Relaxed structures from a DFT study of these cases:
- Si vacancy in TaSi2 (P6222)
- Ta vacancy in TaSi2 (P6222)
- interstitial Si in TaSi2 (P6222)
- interstitial Ta in TaSi2 (P6222)
- Ta on Si's site in TaSi2 (P6222)
- off-center Si on Ta's site in TaSi2 (P6222)

They can include metastable forms and reference structures, such as a clean host or a free molecule. Learned potentials proposed many of the starting structures, and made any amorphous part.

A periodic cell (Si162Ta82), relaxed in r2SCAN:
244
Lattice="14.3266 0 0 -7.1633 12.4072 0 0 0 19.6811" pbc="T T T"
Si 1.185 0.655 1.042
Si 1.311 3.455 1.021
Si 10.734 3.545 0.978
Si -1.277 4.804 1.021
Si 5.914 0.656 1.08
Si 10.676 0.669 1.079
Ta -1.183 2.105 1.108
Ta 3.612 2.07 1.067
Ta 8.334 2.071 1.071
Si 6.016 3.486 1.077
Si 3.549 4.807 1.076
Si 8.255 4.809 1.055
Ta 1.192 6.195 1.088
Ta 5.96 6.218 1.081
Ta 10.72 6.212 1.077
Si -1.148 7.631 1.068
Si 3.646 7.629 1.088
Si 8.397 7.63 1.078
Si -3.646 8.937 1.081
Si 1.134 8.935 1.088
Si 5.91 8.941 1.089
Ta -1.192 10.341 1.083
Ta -5.974 10.352 1.089
Ta 3.587 10.359 1.089
Si -3.511 11.755 1.079
Si 1.248 11.751 1.08
Si 6.031 11.774 1.099
Si 11.499 2.678 3.031
Ta 0.145 4.349 3.057
Si 0.144 1.222 3.175
Si 2.437 2.858 3.247
Ta 9.465 4.153 3.216
Si -2.354 5.41 3.228
Ta 11.953 0.045 3.307
Si 4.785 1.317 3.266
Si 9.465 1.277 3.28
Si 7.129 2.817 3.262
Ta 4.789 4.151 3.268
Si 2.459 5.485 3.283
Si 7.132 5.462 3.269
Si -0.003 7.027 3.262
Si 4.779 6.981 3.279
Si 9.533 6.997 3.251
Ta -2.392 8.287 3.265
Ta 2.394 8.295 3.275
Ta 7.16 8.291 3.277
Si -4.773 9.596 3.273
Si 0.005 9.604 3.265
Si 4.776 9.606 3.281
Si -2.382 11.085 3.275
Si 2.397 11.094 3.274
Si 7.164 11.094 3.284
Ta -4.756 12.4 3.277
Ta -0.014 12.39 3.264
Ta -1.089 2.782 4.7
Si 10.595 5.131 5.213
Ta -1.201 6.185 5.418
Si -1.129 8.937 5.441
Si 3.684 0.637 5.465
Si 8.369 0.638 5.474
Ta 1.34 1.994 5.482
Ta 5.965 2.065 5.464
Ta 10.598 2.064 5.487
Si 3.544 3.5 5.459
Si 8.257 3.489 5.463
Si 1.178 4.727 5.454
Si 6.009 4.795 5.467
Ta 3.596 6.209 5.477
Ta 8.312 6.228 5.458
Si 1.151 7.607 5.458
Si 5.908 7.613 5.469
Si -3.646 7.665 5.472
Si 3.639 8.928 5.473
Si 8.41 8.931 5.469
Ta -3.575 10.333 5.467
Ta 1.195 10.332 5.463
Ta 5.984 10.33 5.479
Si -5.979 11.713 5.484
Si -1.245 11.744 5.466
Si 3.504 11.761 5.474
Si 13.229 0.49 5.614
Si -2.208 4.012 6.469
Si -1.123 7.684 7.621
Si 1.143 0.629 7.686
Si 5.907 0.647 7.657
Si 10.694 0.592 7.667
Ta 8.315 2.04 7.66
Ta 13.112 2.011 7.734
Ta 3.585 2.056 7.654
Si 1.227 3.452 7.654
Si 6.012 3.479 7.653
Si 3.526 4.782 7.66
Si 8.291 4.795 7.664
Ta -3.563 6.188 7.662
Ta 1.241 6.219 7.652
Ta 5.957 6.194 7.661
Si 3.647 7.615 7.663
Si 8.426 7.602 7.665
Si -3.636 8.921 7.667
Si 1.152 8.934 7.653
Si 5.916 8.909 7.663
Ta -1.188 10.338 7.653
Ta 3.58 10.327 7.665
Ta 8.361 10.315 7.671
Si -3.521 11.736 7.665
Si 1.238 11.725 7.667
Si 6.025 11.687 7.722
Si 10.61 3.142 7.902
Si -1.069 5.234 7.947
Si 4.776 1.305 9.843
Si 2.395 2.809 9.838
Si 7.156 2.825 9.849
Ta 4.777 4.132 9.845
Si 2.393 5.428 9.847
Si 7.155 5.451 9.846
Si 4.777 6.954 9.848
Si 9.555 6.961 9.843
Ta -2.383 8.266 9.847
Ta 2.389 8.268 9.848
Ta 7.168 8.263 9.849
Si 0.002 9.586 9.846
Si -2.383 11.087 9.844
Ta -0.002 12.398 9.849
Si 0.012 1.281 9.872
Si 9.533 1.277 9.871
Si 11.975 2.809 9.91
Ta 0.017 4.096 9.888
Ta 9.531 4.156 9.889
Si -2.441 5.445 9.914
Si 0.025 6.988 9.871
Si -4.769 9.573 9.852
Si 4.778 9.569 9.853
Si 2.389 11.082 9.853
Si 7.178 11.073 9.87
Ta -4.767 12.39 9.854
Ta 4.777 12.394 9.869
Si 8.403 0.649 12.041
Si 13.193 0.648 12.046
Si 3.643 0.651 12.031
Ta 1.199 2.066 12.036
Ta 5.966 2.063 12.03
Ta 10.738 2.061 12.039
Si 3.527 3.475 12.028
Si 8.282 3.471 12.043
Si 1.265 4.792 12.042
Si 6.025 4.791 12.031
Ta -1.188 6.202 12.034
Ta 3.585 6.202 12.03
Ta 8.358 6.2 12.03
Si -3.639 7.614 12.035
Si 1.149 7.617 12.04
Si 5.911 7.614 12.031
Si -1.134 8.925 12.031
Si 3.64 8.924 12.034
Si 8.417 8.923 12.034
Ta -3.577 10.332 12.029
Ta 1.193 10.336 12.035
Ta 5.968 10.335 12.037
Si -6.022 11.746 12.041
Si -1.253 11.747 12.031
Si 3.519 11.744 12.042
Si -1.248 3.483 12.065
Si 10.794 4.778 12.073
Si 1.136 0.655 14.216
Si 5.911 0.653 14.213
Si 10.688 0.65 14.22
Ta -1.194 2.066 14.221
Ta 3.583 2.065 14.213
Ta 8.357 2.066 14.218
Si 1.253 3.478 14.215
Si 6.027 3.478 14.211
Si 10.802 3.47 14.224
Si -1.248 4.796 14.219
Si 3.525 4.79 14.21
Si 8.295 4.793 14.214
Ta -3.584 6.205 14.22
Ta 1.196 6.203 14.216
Ta 5.968 6.203 14.213
Si -1.135 7.618 14.213
Si 3.64 7.614 14.216
Si 8.413 7.615 14.213
Si -3.641 8.928 14.214
Si 1.137 8.927 14.218
Si 5.909 8.925 14.217
Ta -1.193 10.338 14.214
Ta 3.582 10.336 14.219
Ta 8.357 10.337 14.218
Si -3.522 11.749 14.212
Si 1.253 11.748 14.218
Si 6.026 11.747 14.219
Ta 2.39 0.001 16.394
Ta 7.164 0.001 16.397
Ta 11.941 0.004 16.403
Si -0.003 1.308 16.395
Si 4.779 1.312 16.394
Si 9.55 1.309 16.397
Si 2.393 2.83 16.39
Si 7.159 2.827 16.393
Si 11.938 2.827 16.396
Ta 0.002 4.137 16.395
Ta 4.778 4.139 16.389
Ta 9.546 4.14 16.388
Si 2.394 5.45 16.393
Si -2.381 5.451 16.385
Si 7.162 5.451 16.394
Si 0.006 6.969 16.392
Si 4.779 6.968 16.397
Si 9.549 6.969 16.393
Ta -2.387 8.275 16.395
Ta 2.391 8.277 16.4
Ta 7.164 8.277 16.398
Si -4.774 9.585 16.397
Si 0.001 9.586 16.397
Si 4.779 9.587 16.403
Si -2.387 11.098 16.395
Si 2.39 11.099 16.4
Si 7.161 11.096 16.397
Si 10.797 4.828 18.537
Si 3.645 0.655 18.571
Si 8.416 0.655 18.578
Si 13.19 0.669 18.592
Ta 1.198 2.069 18.559
Ta 5.971 2.071 18.578
Ta 10.742 2.07 18.57
Si -1.252 3.474 18.571
Si 3.531 3.49 18.57
Si 8.293 3.486 18.566
Si 1.256 4.807 18.566
Si 6.024 4.801 18.574
Ta -1.197 6.217 18.564
Ta 3.586 6.215 18.576
Ta 8.353 6.216 18.573
Si -3.643 7.629 18.578
Si 1.141 7.621 18.577
Si 5.91 7.631 18.581
Si -1.139 8.937 18.577
Si 3.639 8.937 18.589
Si 8.412 8.94 18.581
Ta -3.581 10.345 18.577
Ta 1.196 10.34 18.58
Ta 5.968 10.356 18.59
Si -6.03 11.748 18.567
Si -1.25 11.752 18.577
Si 3.526 11.753 18.582

A periodic cell (Si162Ta82), relaxed in r2SCAN:
244
Lattice="14.3266 0 0 -7.1633 12.4072 0 0 0 19.6811" pbc="T T T"
Si 2.167 0.457 0.67
Si 5.978 8.61 0.943
Ta -0.049 0.086 1.093
Si 10.713 0.642 1.083
Si 5.983 0.658 1.099
Ta 8.371 2.068 1.094
Ta 3.757 2.186 1.095
Ta -1.322 2.291 1.093
Si 1.251 3.451 1.104
Si 6.083 3.475 1.095
Si 10.74 3.524 1.094
Si 3.523 4.817 1.088
Si 8.308 4.791 1.091
Si -1.259 4.868 1.093
Ta 5.953 6.143 1.087
Ta -3.585 6.209 1.093
Ta 1.187 6.192 1.093
Si -1.139 7.608 1.096
Si 3.602 7.555 1.088
Si 8.445 7.552 1.094
Si -3.599 8.869 1.093
Si 1.112 8.876 1.092
Ta -5.881 10.186 1.093
Ta 3.392 10.247 1.092
Ta -1.133 10.323 1.1
Si 1.23 11.765 1.098
Si -3.282 11.535 1.244
Si 5.684 10.758 1.516
Ta -4.755 12.4 3.234
Ta 11.933 0.013 3.28
Si 4.8 1.306 3.295
Si 9.552 1.316 3.282
Si -0.053 1.451 3.267
Si 2.397 2.813 3.255
Si 7.18 2.82 3.296
Si 11.905 2.867 3.323
Ta 4.785 4.136 3.281
Ta -0.011 4.167 3.282
Ta 9.534 4.156 3.3
Si 2.389 5.438 3.284
Si 7.169 5.444 3.288
Si -2.401 5.47 3.292
Si 4.782 6.935 3.279
Si 9.556 6.947 3.298
Si 0 6.953 3.287
Ta -2.37 8.253 3.304
Ta 2.393 8.258 3.285
Ta 7.164 8.29 3.267
Si -4.735 9.554 3.311
Si 0.013 9.568 3.306
Si 2.375 11.117 3.304
Ta 0.008 12.404 3.311
Si 4.703 9.518 3.372
Si 7.303 11.048 3.362
Si -2.307 11.061 3.377
Si 3.639 0.655 5.462
Si 8.422 0.663 5.481
Si 13.206 0.66 5.45
Ta 1.202 2.071 5.46
Ta 5.975 2.068 5.477
Ta 10.743 2.068 5.479
Si -1.256 3.498 5.477
Si 3.525 3.48 5.459
Si 8.299 3.483 5.481
Si 1.256 4.791 5.47
Si 6.028 4.793 5.47
Si 10.796 4.799 5.484
Ta -1.198 6.211 5.479
Ta 3.588 6.205 5.468
Ta 8.357 6.206 5.478
Si -3.637 7.619 5.486
Si 1.135 7.611 5.475
Si 5.919 7.616 5.469
Si -1.129 8.925 5.488
Si 3.608 8.913 5.513
Si 8.419 8.917 5.478
Ta -3.579 10.342 5.489
Ta 1.197 10.339 5.484
Ta 5.975 10.346 5.47
Si -5.989 11.783 5.488
Si -1.229 11.764 5.512
Si 3.534 11.755 5.482
Ta -1.193 2.068 7.648
Ta 3.582 2.07 7.65
Si 1.135 0.668 7.663
Si 5.913 0.665 7.67
Si 10.693 0.657 7.662
Ta 8.362 2.072 7.661
Si 1.25 3.481 7.651
Si 6.029 3.484 7.657
Si 10.803 3.483 7.661
Si -1.252 4.795 7.661
Si 3.524 4.788 7.651
Si 8.3 4.794 7.661
Ta -3.581 6.207 7.666
Ta 1.193 6.201 7.657
Ta 5.971 6.206 7.654
Si -1.135 7.615 7.666
Si 3.644 7.607 7.667
Si 8.417 7.618 7.662
Si -3.64 8.93 7.666
Si 1.135 8.925 7.664
Si 5.914 8.931 7.654
Ta -5.966 10.346 7.654
Ta -1.191 10.34 7.667
Ta 3.585 10.343 7.662
Si -3.519 11.757 7.664
Si 1.257 11.755 7.664
Si 6.033 11.758 7.654
Ta 2.387 0.003 9.842
Ta 7.164 0 9.845
Ta 11.94 -0.001 9.844
Si -0.003 1.315 9.84
Si 4.771 1.314 9.843
Si 9.553 1.311 9.845
Si 2.387 2.824 9.838
Si 7.162 2.826 9.842
Si 11.94 2.823 9.841
Ta 0 4.135 9.84
Ta 4.775 4.137 9.839
Ta 9.551 4.136 9.843
Si -2.387 5.447 9.844
Si 2.389 5.446 9.838
Si 7.163 5.449 9.84
Si 0.002 6.96 9.844
Si 4.779 6.959 9.842
Si 9.55 6.963 9.844
Ta -2.388 8.273 9.846
Ta 2.389 8.27 9.844
Ta 7.163 8.275 9.839
Si -4.776 9.588 9.843
Si 0.002 9.583 9.847
Si 4.778 9.583 9.842
Si -2.39 11.096 9.845
Si 2.389 11.096 9.847
Si 7.164 11.096 9.839
Si 3.638 0.654 12.026
Si 8.416 0.655 12.029
Si 13.189 0.66 12.028
Ta 1.194 2.066 12.024
Ta 5.97 2.066 12.024
Ta 10.745 2.068 12.028
Si -1.251 3.478 12.027
Si 3.523 3.479 12.021
Si 8.298 3.478 12.024
Si 1.252 4.79 12.023
Si 6.026 4.789 12.021
Si 10.803 4.791 12.024
Ta -1.194 6.204 12.025
Ta 3.581 6.204 12.023
Ta 8.356 6.204 12.022
Si -3.642 7.618 12.024
Si 1.135 7.617 12.026
Si 5.912 7.618 12.023
Si -1.137 8.929 12.028
Si 3.639 8.932 12.025
Si 8.412 8.93 12.025
Ta -3.584 10.341 12.029
Ta 1.193 10.341 12.029
Ta 5.968 10.342 12.026
Si -1.253 11.748 12.025
Si -6.028 11.751 12.029
Si 3.524 11.752 12.03
Si 5.917 0.648 14.201
Si 1.127 0.655 14.214
Si 10.687 0.658 14.217
Ta -1.194 2.067 14.22
Ta 3.577 2.067 14.206
Ta 8.36 2.068 14.211
Si 1.248 3.475 14.206
Si 6.029 3.48 14.204
Si 10.8 3.482 14.207
Si -1.255 4.793 14.207
Si 3.518 4.789 14.204
Si 8.3 4.791 14.202
Ta 1.188 6.201 14.206
Ta 5.967 6.201 14.201
Ta 10.742 6.205 14.202
Si -1.139 7.617 14.207
Si 3.631 7.619 14.198
Si 8.413 7.617 14.202
Si -3.643 8.927 14.206
Si 1.131 8.928 14.211
Si 5.904 8.926 14.204
Ta -1.197 10.339 14.213
Ta 3.579 10.34 14.218
Ta 8.35 10.339 14.214
Si 1.255 11.75 14.217
Si -3.528 11.751 14.214
Si 6.017 11.759 14.205
Si -0.011 1.301 16.418
Si 4.804 1.332 16.354
Si 9.549 1.308 16.398
Si 2.38 2.817 16.386
Si 7.168 2.823 16.393
Si 11.925 2.837 16.391
Ta 0.001 4.138 16.389
Ta 4.774 4.133 16.384
Ta 9.547 4.143 16.388
Si 2.378 5.445 16.387
Si 7.162 5.441 16.38
Si -2.391 5.457 16.384
Si 4.753 6.946 16.356
Si -0.003 6.962 16.387
Si 9.547 6.96 16.382
Ta -2.39 8.273 16.39
Ta 2.385 8.267 16.39
Ta 7.159 8.271 16.379
Si -4.769 9.575 16.39
Si -0.002 9.583 16.398
Si 4.776 9.583 16.406
Si -2.392 11.089 16.399
Si 2.387 11.095 16.409
Si 7.117 11.078 16.38
Ta -4.784 12.405 16.397
Ta -0.004 12.403 16.399
Ta 4.769 12.402 16.408
Si 3.733 0.686 18.495
Si -1.272 3.53 18.545
Si 5.901 7.529 18.491
Si -6.056 11.606 18.506
Si 8.423 0.649 18.584
Si 13.097 0.771 18.6
Ta 1.185 2.08 18.587
Ta 5.979 2.057 18.583
Ta 10.723 2.092 18.585
Si 3.512 3.502 18.564
Si 8.305 3.476 18.581
Si 1.248 4.793 18.586
Si 6.034 4.773 18.561
Si 10.79 4.814 18.575
Ta -1.202 6.229 18.568
Ta 3.58 6.195 18.557
Ta 8.365 6.179 18.564
Si -3.631 7.604 18.57
Si 1.131 7.599 18.572
Si -1.136 8.921 18.579
Si 3.632 8.903 18.573
Si 8.42 8.878 18.557
Ta -3.598 10.348 18.601
Ta 1.189 10.331 18.587
Ta 5.966 10.318 18.634
Si -1.234 11.734 18.589
Si 3.528 11.738 18.613

A periodic cell (Si162Ta82), relaxed in r2SCAN:
244
Lattice="14.3266 0 0 -7.1633 12.4072 0 0 0 19.6811" pbc="T T T"
Si 10.709 0.642 1.062
Si 1.135 0.656 1.089
Si 5.901 0.656 1.079
Ta -1.19 2.069 1.089
Ta 3.576 2.068 1.088
Ta 8.356 2.07 1.079
Si 1.251 3.482 1.092
Si 6.026 3.481 1.087
Si 10.811 3.487 1.086
Si -1.248 4.794 1.092
Si 3.523 4.789 1.09
Si 8.303 4.789 1.089
Ta -3.577 6.203 1.091
Ta 1.197 6.205 1.091
Ta 5.972 6.199 1.088
Si -1.133 7.619 1.09
Si 3.642 7.615 1.087
Si 8.423 7.613 1.089
Si -3.637 8.922 1.088
Si 1.136 8.928 1.088
Si 5.917 8.923 1.087
Ta -5.966 10.338 1.089
Ta -1.189 10.339 1.082
Ta 3.587 10.338 1.088
Si -3.533 11.757 1.075
Si 1.261 11.75 1.082
Si 6.036 11.75 1.089
Ta 7.153 0.006 3.232
Si 9.624 1.346 3.188
Si -2.423 11.07 3.226
Si 0.001 1.313 3.275
Si 4.769 1.312 3.27
Si 2.384 2.824 3.275
Si 7.158 2.824 3.264
Si 11.953 2.832 3.275
Ta 0.002 4.14 3.278
Ta 4.776 4.129 3.275
Ta 9.557 4.136 3.274
Si 2.387 5.445 3.272
Si 7.167 5.442 3.271
Si -2.383 5.454 3.28
Si 4.776 6.949 3.262
Si 0.001 6.964 3.272
Si 9.559 6.956 3.275
Ta -2.381 8.275 3.278
Ta 2.388 8.275 3.269
Ta 7.172 8.259 3.267
Si -4.776 9.577 3.275
Si 0.003 9.59 3.272
Si 4.788 9.58 3.263
Si 2.389 11.099 3.263
Si 7.17 11.091 3.27
Ta -4.78 12.402 3.27
Ta 4.784 12.404 3.269
Si 8.522 0.781 5.25
Si -1.351 11.73 5.342
Si 1.148 7.614 5.449
Si 5.93 7.57 5.428
Si 3.659 8.886 5.42
Ta 5.978 10.329 5.447
Si 3.542 11.728 5.449
Si 3.611 0.667 5.456
Si 13.198 0.656 5.453
Ta 5.966 2.047 5.461
Ta 1.185 2.072 5.464
Ta 10.754 2.063 5.464
Si -1.246 3.483 5.467
Si 3.522 3.478 5.454
Si 8.294 3.485 5.461
Si 1.253 4.796 5.462
Si 6.031 4.772 5.457
Si 10.81 4.788 5.462
Ta -1.185 6.209 5.468
Ta 3.59 6.186 5.451
Ta 8.367 6.194 5.459
Si -3.629 7.609 5.458
Si -1.118 8.927 5.463
Si 8.428 8.914 5.456
Ta -3.58 10.341 5.461
Ta 1.22 10.358 5.458
Si -6.033 11.751 5.461
Si 0.373 12.187 7.025
Si 10.697 0.601 7.622
Ta 3.503 2.083 7.641
Ta 13.119 2.06 7.648
Si 1.217 3.495 7.649
Si 6.022 3.493 7.643
Si 3.517 4.785 7.644
Ta -3.568 6.2 7.647
Ta 1.197 6.22 7.646
Ta 5.992 6.175 7.638
Si 3.683 7.588 7.627
Si 8.454 7.597 7.647
Si 6.055 8.848 7.57
Si 1.157 8.91 7.626
Ta 3.809 10.248 7.574
Ta -5.952 10.333 7.649
Si 6.06 11.749 7.645
Si 1.126 0.661 7.652
Ta 8.352 2.065 7.652
Si 10.806 3.473 7.655
Si -1.25 4.793 7.652
Si 8.312 4.782 7.653
Si -1.129 7.623 7.659
Si -3.631 8.925 7.654
Ta -1.248 10.35 7.659
Si -3.599 11.734 7.652
Si 5.629 0.776 7.788
Ta 1.754 11.31 8.747
Si 5.021 9.399 9.706
Si -0.015 1.318 9.841
Si 2.352 2.848 9.847
Si 11.931 2.823 9.839
Si 7.145 2.851 9.849
Ta -0.01 4.146 9.847
Ta 4.762 4.148 9.845
Ta 9.551 4.12 9.847
Si -2.387 5.449 9.842
Si 7.173 5.441 9.842
Si 2.381 5.454 9.84
Si 4.798 6.886 9.842
Si 9.582 6.937 9.846
Si 0.003 6.969 9.835
Ta 2.424 8.23 9.836
Ta -2.375 8.282 9.848
Ta 4.775 12.401 9.843
Ta 2.352 0.005 9.856
Ta 6.971 0.151 9.921
Si 9.499 1.293 9.873
Si 4.635 1.396 9.924
Ta 7.216 8.211 9.853
Si -4.778 9.574 9.851
Si -0.026 9.593 9.868
Si -2.433 11.12 9.868
Si 7.177 11.098 9.851
Si 3.204 10.553 10.47
Si 8.385 0.66 12.046
Si 13.197 0.654 12.033
Ta 1.181 2.072 12.036
Ta 5.956 2.071 12.047
Ta 10.737 2.073 12.03
Si -1.258 3.484 12.032
Si 3.505 3.484 12.039
Si 8.295 3.486 12.042
Si 1.241 4.798 12.036
Si 6.029 4.786 12.033
Si 10.803 4.798 12.028
Ta -1.193 6.214 12.027
Ta 3.582 6.205 12.033
Ta 8.366 6.198 12.031
Si -3.636 7.618 12.032
Si 1.127 7.631 12.031
Si 5.935 7.597 12.039
Si -1.143 8.936 12.045
Si 8.415 8.925 12.04
Ta -3.601 10.338 12.043
Ta 5.953 10.326 12.033
Ta 1.197 10.371 12.036
Si -6.046 11.745 12.037
Si 3.591 0.649 12.066
Si -1.297 11.748 12.074
Si 3.671 8.831 12.152
Si 3.579 11.907 12.245
Si 1.129 0.656 14.224
Si 5.902 0.665 14.231
Ta -1.196 2.073 14.221
Ta 3.567 2.069 14.228
Ta 8.35 2.074 14.225
Si 1.245 3.485 14.219
Si 6.02 3.484 14.224
Si 10.803 3.496 14.219
Si -1.248 4.799 14.214
Si 3.519 4.788 14.219
Si 8.3 4.794 14.219
Ta -3.579 6.207 14.217
Ta 1.194 6.211 14.217
Ta 5.967 6.197 14.225
Si -1.133 7.619 14.222
Si 8.417 7.613 14.219
Si -3.642 8.925 14.222
Si 1.141 8.933 14.222
Si 5.915 8.922 14.224
Ta -1.191 10.341 14.225
Ta 8.351 10.337 14.22
Si -3.534 11.747 14.232
Si 6.03 11.747 14.231
Si 1.254 11.754 14.231
Si 10.681 0.736 14.306
Si 3.635 7.572 14.268
Ta 3.592 10.334 14.262
Ta 2.383 0 16.407
Ta 7.159 0.004 16.407
Ta 11.941 0 16.415
Si -0.004 1.313 16.405
Si 4.769 1.314 16.407
Si 9.528 1.324 16.433
Si 2.381 2.829 16.405
Si 7.158 2.831 16.406
Si 11.941 2.835 16.408
Ta -0.003 4.14 16.403
Ta 4.773 4.138 16.405
Ta 9.55 4.14 16.405
Si 2.382 5.447 16.406
Si 7.164 5.446 16.405
Si -2.387 5.452 16.402
Si 0.002 6.964 16.405
Si 4.785 6.955 16.419
Si 9.553 6.96 16.402
Ta -2.388 8.275 16.404
Ta 2.385 8.275 16.412
Ta 7.166 8.267 16.406
Si -4.778 9.581 16.405
Si 0 9.584 16.407
Si 4.78 9.574 16.416
Si -2.39 11.097 16.407
Si 2.382 11.103 16.413
Si 7.165 11.095 16.407
Si 3.636 0.659 18.584
Si 8.41 0.653 18.593
Si 13.195 0.657 18.589
Ta 1.192 2.069 18.589
Ta 5.968 2.069 18.586
Ta 10.747 2.072 18.588
Si -1.25 3.484 18.589
Si 3.52 3.481 18.588
Si 8.298 3.484 18.586
Si 1.25 4.793 18.589
Si 6.028 4.791 18.587
Si 10.806 4.796 18.586
Ta -1.193 6.205 18.588
Ta 3.581 6.202 18.589
Ta 8.359 6.203 18.587
Si -3.638 7.614 18.587
Si 1.134 7.615 18.591
Si 5.916 7.615 18.592
Si -1.136 8.926 18.585
Si 3.641 8.925 18.59
Si 8.418 8.925 18.588
Ta -3.583 10.337 18.586
Ta 1.194 10.339 18.588
Ta 5.972 10.338 18.589
Si 3.524 11.745 18.583
Si -6.028 11.752 18.588
Si -1.254 11.751 18.585
